Relaxed structures from a DFT study of an O vacancy near the interface of amorphous Al2O3 on amorphous SiO2

They can include metastable forms and reference structures, such as a clean host or a free molecule. Learned potentials proposed many of the starting structures, and made any amorphous part.

A periodic cell (Al104O295Si70), relaxed in HSE06:
469
Lattice="11 11 0 -11 11 0 0 0 24.3453" pbc="T T T"
Al 2.492 2.936 0.139
Al 2.388 8.446 0.055
Al -5.65 12.029 0.109
Al 5.396 12.021 0.119
Al 2.515 13.909 0.145
Al 2.376 19.436 0.062
O 2.875 6.372 0.207
Si 7.109 7.418 0.242
O 2.879 17.354 0.221
Si -3.882 7.448 0.286
O 1.036 1.982 0.37
Si -2.118 5.186 0.433
O -6.83 8.742 0.358
O 4.193 8.742 0.364
O 1.049 12.959 0.37
Si -2.124 16.145 0.406
O -6.933 13.182 0.499
O 4.104 13.174 0.496
O -8.658 10.315 0.609
O 2.391 10.324 0.611
Al -5.025 15.832 0.581
Al 5.985 15.852 0.602
Al -10.164 11.244 0.757
Al 0.884 11.229 0.792
Al -0.495 2.828 0.857
Al -0.487 13.804 0.854
O -3.375 15.363 1.141
O -3.366 4.378 1.153
O -4.946 6.571 1.204
O 6.054 6.553 1.179
O 8.074 8.309 1.241
O -1.553 12.533 1.212
O 9.47 12.525 1.203
Al -1.165 18.766 1.214
Al -1.157 7.792 1.252
O -2.914 8.328 1.286
Al 3.842 10.04 1.619
Al -7.192 10.064 1.598
O -1.436 17.034 1.613
O -1.459 6.065 1.66
O 1.867 8.022 1.702
O -5.865 11.223 1.724
O 5.151 11.217 1.732
O 1.86 19.012 1.706
O 2.632 3.71 1.768
O 2.646 14.674 1.777
Al 2.381 6.34 1.938
Al 2.389 17.339 1.949
O -5.577 15.113 2.072
O 5.431 15.117 2.084
Al 4.183 13.938 2.182
Al -6.839 13.953 2.178
O -0.093 3.557 2.412
O -0.076 14.547 2.398
O -10.407 10.873 2.51
O 0.632 10.87 2.535
O -0.477 8.539 2.626
Al -2.497 12.271 2.591
Al 8.508 12.266 2.576
O -0.495 19.525 2.59
Al 7.408 9.093 2.834
O -3.519 10.847 2.801
O 7.494 10.836 2.789
O 1.184 5.547 2.937
Al -5.568 6.786 2.948
Al 5.431 6.779 2.921
Al -3.594 9.104 2.866
Al 1.263 9.197 2.898
O 1.194 16.533 2.937
Al 1.242 20.206 2.872
Al -3.877 4.116 3.004
Al -0.687 5.16 2.995
O -5.194 8.466 2.995
O 5.802 8.463 2.958
Al -3.877 15.118 2.992
Al -0.679 16.149 2.976
O -3.923 13.28 3.098
O 7.083 13.274 3.089
Al 1.512 3.696 3.189
O 3.684 6.441 3.187
O -7.94 9.898 3.173
O 3.079 9.881 3.189
Al 1.525 14.688 3.193
O 3.685 17.445 3.204
Al -5.084 11.874 3.262
Al 5.928 11.865 3.269
O -6.597 12.998 3.63
O 4.416 12.991 3.642
O -2.251 4.397 3.689
O -2.245 15.395 3.67
Al 0.308 0.886 3.929
O 1.645 2.005 3.886
O -4.648 5.605 3.946
Al 0.32 11.883 3.943
O 1.652 13.005 3.909
O -4.639 16.611 3.923
O -1.405 12.349 3.986
O 9.585 12.355 3.983
O -2.608 8.388 4.105
O -2.616 19.379 4.086
O -0.832 6.263 4.34
Al -0.8 7.992 4.35
O -0.829 17.259 4.318
Al -0.811 18.987 4.325
O 2.749 4.073 4.435
O 2.763 15.073 4.442
O 0.987 8.547 4.532
O 0.967 19.551 4.507
Al -7.146 10.291 4.684
Al 3.864 10.286 4.699
O -5.465 10.85 4.686
O 5.548 10.83 4.685
Al 3.035 5.753 4.78
Al 3.036 16.753 4.792
Al -7.863 13.339 4.984
Al 3.147 13.34 5
Al -1.878 5.178 5.348
Al -1.868 16.177 5.334
Al -1.604 2.354 5.432
O -0.137 3.284 5.431
Al -1.592 13.355 5.429
O -0.133 14.298 5.426
O -10.764 10.893 5.456
O 0.243 10.89 5.465
O -7.453 8.799 5.6
O 3.568 8.802 5.63
O -8.026 11.533 5.596
O 2.985 11.53 5.608
O 4.411 5.693 5.816
Al -4.786 5.927 5.776
Al -3.112 8.203 5.813
Al 7.892 8.2 5.8
Al -4.778 16.929 5.757
O 4.397 16.712 5.85
O -3.002 6.377 6.02
Al 1.884 8.321 5.983
O -2.631 14.635 6.045
O -2.998 17.374 6.005
Al 1.862 19.325 5.962
O -2.639 3.636 6.063
O 2.002 6.581 6.125
O -3.037 10.027 6.121
O 7.972 10.022 6.107
O 1.99 17.585 6.127
O -4.898 7.717 6.161
O 6.109 7.717 6.165
O -1.165 8.338 6.188
Al -4.507 11.022 6.237
Al 6.507 11.017 6.229
O -1.165 19.332 6.179
Al -1.313 10.413 6.44
Al 9.689 10.41 6.444
Al -9.418 11.141 6.587
Al 1.59 11.14 6.597
O -4.436 12.656 6.632
O 6.558 12.656 6.591
O -0.708 5.456 6.725
O -7.484 13.953 6.681
O 3.506 13.955 6.702
O -0.709 16.463 6.724
O -1.513 12.216 6.75
O 9.48 12.212 6.753
Al -6.286 8.505 6.87
Al 4.741 8.518 6.901
Al -0.033 3.904 7.037
Al -0.034 14.908 7.037
O -4.899 15.58 7.014
O 6.081 15.576 7.029
O -5.429 9.98 7.249
Al -3.879 14.161 7.159
Al 7.095 14.153 7.156
Al 4.341 4.532 7.259
O -9.319 9.502 7.345
O 5.609 9.988 7.276
Al 4.321 15.531 7.287
O 1.695 9.504 7.361
Al -1.197 6.88 7.616
Al -1.189 17.887 7.622
O 1.258 1.441 7.707
O 1.536 4.214 7.687
O 1.26 12.436 7.717
O 1.528 15.216 7.704
Al 1.837 5.924 7.836
Al 1.83 16.928 7.838
Al 2.511 2.793 8.242
O -0.894 10.456 8.18
O 10.109 10.459 8.186
Al -0.502 1.292 8.337
O 3.541 5.854 8.321
Al -0.499 12.286 8.339
Al 2.495 13.791 8.278
O -0.89 3.089 8.383
O -0.881 14.083 8.381
O 3.519 16.832 8.359
O 0.456 6.932 8.456
O -2.265 8.087 8.496
O -7.021 8.707 8.503
O 4.002 8.738 8.528
O 0.457 17.939 8.466
O -2.249 19.097 8.514
O -2.301 5.67 8.742
O -2.262 16.677 8.781
Al -8.582 9.351 9.01
Al 2.437 9.373 9.022
Al -5.32 9.56 8.988
Al 5.703 9.594 9.019
O -3.626 14.298 8.956
O 7.329 14.269 8.96
O -6.738 14.606 8.964
O 4.223 14.577 9.001
Al -2.098 9.681 9.194
Al 8.922 9.69 9.229
Al -2.053 4.023 9.337
O -3.713 10.347 9.294
Al -3.267 6.971 9.409
O 7.311 10.371 9.353
Al -2.003 15.025 9.372
Al -3.255 17.976 9.42
O -4.796 7.873 9.623
O 6.224 7.899 9.63
O -5.978 11.062 9.709
O 5.045 11.097 9.744
Al -5.159 14.633 9.822
O 1.946 2.692 9.937
Al 5.806 14.609 9.855
O -8.595 10.817 9.974
O 2.42 10.84 9.984
O 1.889 13.685 9.97
Al 3.732 5.306 10.103
O -0.183 1.015 10.173
O 1.765 5.42 10.167
Al 0.686 6.844 10.232
O -0.185 11.984 10.177
Al 3.679 16.282 10.157
O 1.732 16.413 10.203
Al 0.67 17.844 10.248
O 1.899 8.178 10.29
O 1.89 19.172 10.3
O 5.586 16.241 10.421
O -5.368 16.273 10.376
Al -4.363 11.602 10.483
Al 6.652 11.617 10.556
O -1.518 9.82 10.804
O 9.526 9.842 10.831
Al -9.43 12.207 10.807
Al 1.548 12.193 10.849
O -1.33 4.115 10.904
O -2.732 12.183 10.854
O -1.145 15.103 10.904
O 8.277 12.185 10.964
O -3.226 6.698 11.136
O 4.011 6.829 11.104
Al -6.996 10.781 11.111
Al 4.003 10.809 11.135
O -5.086 13.372 11.077
O 5.91 13.389 11.142
O -3.225 17.717 11.148
O 3.992 17.824 11.126
Al -5.154 6.921 11.223
Al 5.861 6.945 11.222
O -0.682 7.209 11.166
Si -1.389 11.365 11.169
Si 9.646 11.385 11.208
O -0.689 18.212 11.196
Al 1.566 3.923 11.278
Al 1.447 14.911 11.294
Si 2.941 7.942 11.595
Si 2.919 18.935 11.617
O 3.367 4.12 11.656
O 3.254 15.09 11.725
O 3.709 9.272 11.847
O -7.33 9.277 11.881
O -5.204 10.883 11.922
O 5.759 10.916 11.975
Si -1.943 7.029 12.134
O -7.92 11.943 12.065
O 3.009 11.88 12.14
O 0.947 2.343 12.179
O 0.89 13.28 12.239
O -3.347 14.9 12.159
Si -1.953 18.031 12.159
O -3.474 3.979 12.365
Si -1.884 4.252 12.411
Si -1.776 15.234 12.399
O 0.958 4.912 12.608
Si -4.526 13.92 12.556
O 0.843 15.9 12.63
O 2.009 7.346 12.747
O -0.906 11.551 12.693
O 10.209 11.588 12.707
Si 6.375 13.935 12.659
O -4.982 7.727 12.78
O 6.015 7.729 12.793
O 1.982 18.31 12.75
O -1.726 5.718 13.046
O -2.412 8.206 13.131
O -1.761 16.7 13.05
Si 3.77 4.01 13.246
O -2.422 19.204 13.16
Si -0.211 1.985 13.297
Si -0.276 12.894 13.347
O -5.626 14.852 13.291
Si 3.618 14.946 13.323
O -1.281 3.155 13.395
O -1.266 14.141 13.449
O 5.222 14.804 13.38
Si -4.896 11.213 13.475
Si 6.038 11.213 13.539
O -4.121 12.65 13.473
Si 1.706 5.948 13.551
O 6.787 12.662 13.568
Si 1.593 16.942 13.57
Si -7.734 12.092 13.691
Si -3.909 8.379 13.778
Si 7.078 8.387 13.799
Si 3.161 12.009 13.779
O 3.156 5.303 13.999
O -7.828 13.681 13.972
O -4.087 9.987 14.085
O 6.882 9.99 14.109
O 3.038 13.602 14.052
O 2.99 16.235 14.085
O 4.596 11.422 14.235
O -6.324 11.476 14.174
O -8.841 11.22 14.46
O 2.077 11.096 14.555
O 0.626 17.443 14.739
O 0.163 1.739 14.836
O 0.801 6.36 14.791
O 0.012 12.496 14.881
O -3.961 7.719 15.252
O 7.028 7.735 15.276
Si -9.893 11.686 15.598
Si 0.938 11.43 15.689
Si 0.08 6.693 16.171
O -0.366 8.258 16.185
Si -0.035 17.583 16.184
O 0.329 21.443 16.219
O -1.179 5.706 16.425
O -1.244 16.532 16.431
O -0.625 19.073 16.425
O -9.103 12.46 16.745
Si -4.132 7.91 16.839
Si 6.87 7.935 16.863
O 1.677 12.26 16.854
Si -0.109 9.645 16.995
O -3.875 9.498 17.221
O 1.137 17.301 17.243
O 1.14 6.431 17.349
O -5.597 7.361 17.253
O 5.406 7.401 17.285
O 7.11 9.523 17.257
Si -0.287 20.398 17.281
O -2.891 12.334 17.484
O -3.191 6.843 17.606
O 8.206 12.284 17.556
O 1.652 14.752 17.626
O -3.194 17.853 17.613
O 1.744 3.857 17.689
Si -2.117 5.656 17.749
O -1.47 10.218 17.653
Si -2.173 16.622 17.762
O -2.705 4.118 17.891
O -7.831 8.292 17.912
O 3.224 8.453 17.937
Si -2.98 10.71 17.899
O -2.854 15.133 17.949
O 9.456 10.053 18.031
Si 7.986 10.69 18.03
Si 1.926 2.316 18.087
Si 1.807 13.233 18.109
Si 1.857 16.246 18.201
O 3.424 16.672 18.202
Si 1.868 5.351 18.282
O 3.422 5.806 18.291
Si -6.792 7.103 18.274
Si 4.216 7.228 18.323
O 0.77 9.27 18.306
Si -3.008 13.617 18.533
Si 8.086 13.627 18.533
O 0.703 20.008 18.482
O 3.269 13.05 18.778
O -7.644 13.063 18.804
O -1.236 6.151 19.016
Si -8.785 9.021 18.98
Si 2.203 9.114 18.993
O -1.223 17.137 18.976
O 0.81 1.751 19.14
O -8.334 10.544 19.124
O 0.739 12.76 19.25
O -4.459 13.335 19.225
O 6.596 13.425 19.173
O 2.676 10.574 19.407
O -3.591 10.832 19.412
O 7.288 10.886 19.49
O 1.12 5.31 19.726
O 1.135 16.268 19.663
O -1.878 2.506 19.798
O -6.313 7.225 19.834
Si -7.614 11.796 19.816
O -1.926 13.499 19.758
O 4.686 7.366 19.882
Si 3.352 11.918 19.932
O -6.107 11.377 20.071
Si -4.605 11.938 20.057
Si 6.381 12.096 20.096
O 4.87 11.598 20.205
Si -0.325 5.794 20.301
O 2.271 8.155 20.309
Si -0.299 16.776 20.254
O 2.37 19.203 20.368
Si 0.865 1.437 20.746
Si 0.83 12.47 20.854
O -1.262 15.745 21.026
O -1.262 4.738 21.081
Si -7.329 7.533 21.064
Si 3.595 7.587 21.07
O -8.553 12.2 21.102
Si -1.332 3.159 21.191
O 2.432 12.419 21.196
Si -1.457 14.182 21.163
O -0.028 0.204 21.257
O -0.032 6.881 21.42
O 0.124 11.128 21.381
O 0.044 17.834 21.392
O 0.197 2.7 21.488
O -4.335 12.199 21.596
O 6.698 12.463 21.606
O 0.002 13.628 21.605
O 3.335 6.248 21.926
O 3.351 17.22 21.937
O -6.636 8.613 22.042
O -1.004 20.009 22.04
O 4.225 8.688 22.073
O -1.074 9.041 22.136
O -2.556 13.925 22.315
O -2.274 2.768 22.437
Si 10.125 10.543 22.486
Si -0.006 7.921 22.634
Si -0.829 10.564 22.579
Si 0.039 18.899 22.59
O 8.652 11.172 22.682
O -2.21 11.367 22.731
Si 7.77 12.513 22.789
Si -3.29 12.552 22.754
O 1.509 8.384 22.943
O 1.545 19.369 22.93
O 2.485 4.102 23.255
Si 3.414 5.405 23.301
Si 5.045 9.172 23.344
O 2.495 15.085 23.27
Si 3.423 16.388 23.318
Si -5.952 9.175 23.355
O -5.922 10.746 23.366
O 5.173 10.739 23.361
O 6.437 8.347 23.49
O 4.945 4.949 23.593
O -4.528 8.424 23.565
O 4.958 15.947 23.612
O -3.018 6.262 23.907
O -3.011 17.233 23.88
O -0.159 21.563 23.913
O -0.165 10.495 24.032
O -0.533 18.427 24.026
O -0.542 7.406 24.067
O 6.927 12.738 24.146
O -4.139 12.765 24.106
O -1.016 4.198 24.249
O -1.042 15.139 24.213
